Relaxed surfaces of HBO2 (P21)

Miller indices refer to the conventional cell with roughly a = 4.1 Å, b = 4.1 Å, c = 6.6 Å, beta = 93.1°. A slab's termination, or an adsorbate's site, needn't be the most stable one. Unless it was free, the lattice is the bulk crystal's, which may come from another functional.

A (001) slab (8 B, 8 H and 16 O atoms), relaxed in r2SCAN:
32
Lattice="4.0827 0 0 0 4.1423 0 0 0 27.9448" pbc="T T F"
H 2.272 2.483 7.152
O 3.22 2.357 7.26
B 3.681 2.895 8.407
O 0.873 2.602 8.779
O 2.919 3.709 9.26
B 1.696 3.167 9.782
H 4.061 0.068 10.197
O 0.915 0.031 10.565
O 2.14 2.095 10.767
H 3.081 2.145 11.089
B 1.36 1.057 11.567
O 0.222 1.704 12.129
O 2.29 0.451 12.466
B 3.352 1.184 13.066
H 2.302 3.075 13.189
O 2.751 2.431 13.806
O 3.982 0.36 14.139
H 0.349 1.003 14.756
B 3.382 3.256 14.879
O 0.361 2.523 15.479
O 2.429 3.775 15.816
B 1.291 3.128 16.378
H 3.653 0.074 16.856
O 0.511 0.023 17.177
O 1.736 2.102 17.38
H 2.673 2.139 17.748
B 0.955 1.096 18.163
O 3.814 1.638 18.685
O 1.778 0.531 19.166
B 3.053 0.824 19.538
O 3.513 0.286 20.684
H 0.379 0.412 20.793

A (10-2) slab (16 B, 16 H and 32 O atoms), relaxed in r2SCAN:
64
Lattice="4.1423 0 0 0 10.219 0 0 0 24.9597" pbc="T T F"
H 2.492 3.664 5.972
O 1.86 3.184 6.512
O 0.777 5.184 7.33
O 0.203 7.437 7.379
B 1.371 3.928 7.574
B 0.843 6.382 7.947
H 0.348 8.251 7.867
O 0.417 2.96 8.318
O 2.505 4.165 8.641
H 1.005 2.251 8.66
H 2.345 5.014 9.116
O 1.534 6.51 9.169
O 2.67 1.888 9.296
B 3.394 3.156 9.254
O 2.386 9.753 9.605
B 3.193 0.721 9.682
H 3.011 8.991 9.778
O 0.308 0.584 10.125
O 0.395 8.421 10.181
B 0.957 7.11 10.331
O 3.87 3.639 10.516
H 0.027 5.196 10.503
B 1.041 9.657 10.526
O 4.045 6.151 10.8
O 1.982 7.195 11.444
B 3.257 3.719 11.806
B 3.031 6.219 11.922
H 1.975 8.107 11.854
O 1.565 9.68 11.87
O 2.484 4.905 12.025
O 2.424 2.532 12.158
H 3.093 1.828 12.412
H 1.022 4.41 12.548
O 0.353 3.706 12.801
O 0.413 1.334 12.935
B 0.96 0.02 13.038
O 3.636 6.777 13.09
H 4.046 8.35 13.105
B 1.186 2.519 13.153
O 4.053 9.262 13.516
O 1.974 0.087 14.16
O 1.799 2.599 14.444
B 3.112 6.801 14.434
H 2.098 1.043 14.456
B 3.028 9.348 14.629
O 2.379 5.654 14.835
O 2.466 8.037 14.779
H 0.94 7.466 15.181
B 1.122 5.517 15.278
O 0.314 6.705 15.354
B 1.323 3.082 15.706
O 0.599 4.35 15.664
H 0.274 1.224 15.844
O 3.605 9.948 15.791
O 0.434 2.073 16.319
H 3.077 3.987 16.3
O 2.488 3.278 16.641
B 2.914 10.076 17.013
H 2.419 8.207 17.092
B 3.442 2.311 17.386
O 2.848 1.054 17.629
O 2.274 9.021 17.58
O 3.931 3.055 18.448
H 0.421 2.574 18.988
